Relaxed structures from a DFT study of gaseous VBr2; name: vanadium dibromide

They can include metastable forms and fragments. An ion may have rearranged or come apart. Learned potentials proposed many of the starting structures.

The neutral form of VBr2 (2 Br and 1 V atoms, quartet), relaxed in ωB97X-D3(BJ):
3
pbc="F F F"
V 0 0 0
Br -1.972 0.5 1.18
Br 1.972 -0.5 -1.18

The cation of VBr2 (2 Br and 1 V atoms, charge +1, triplet), relaxed in ωB97X-D3(BJ):
3
pbc="F F F"
V -0.267 0.366 -0.604
Br -1.456 0.237 1.258
Br 1.723 -0.602 -0.654

The anion of VBr2 (2 Br and 1 V atoms, charge -1, quintet), relaxed in ωB97X-D3(BJ):
3
pbc="F F F"
V 0 0 0
Br -2.077 0.529 1.263
Br 2.077 -0.529 -1.263
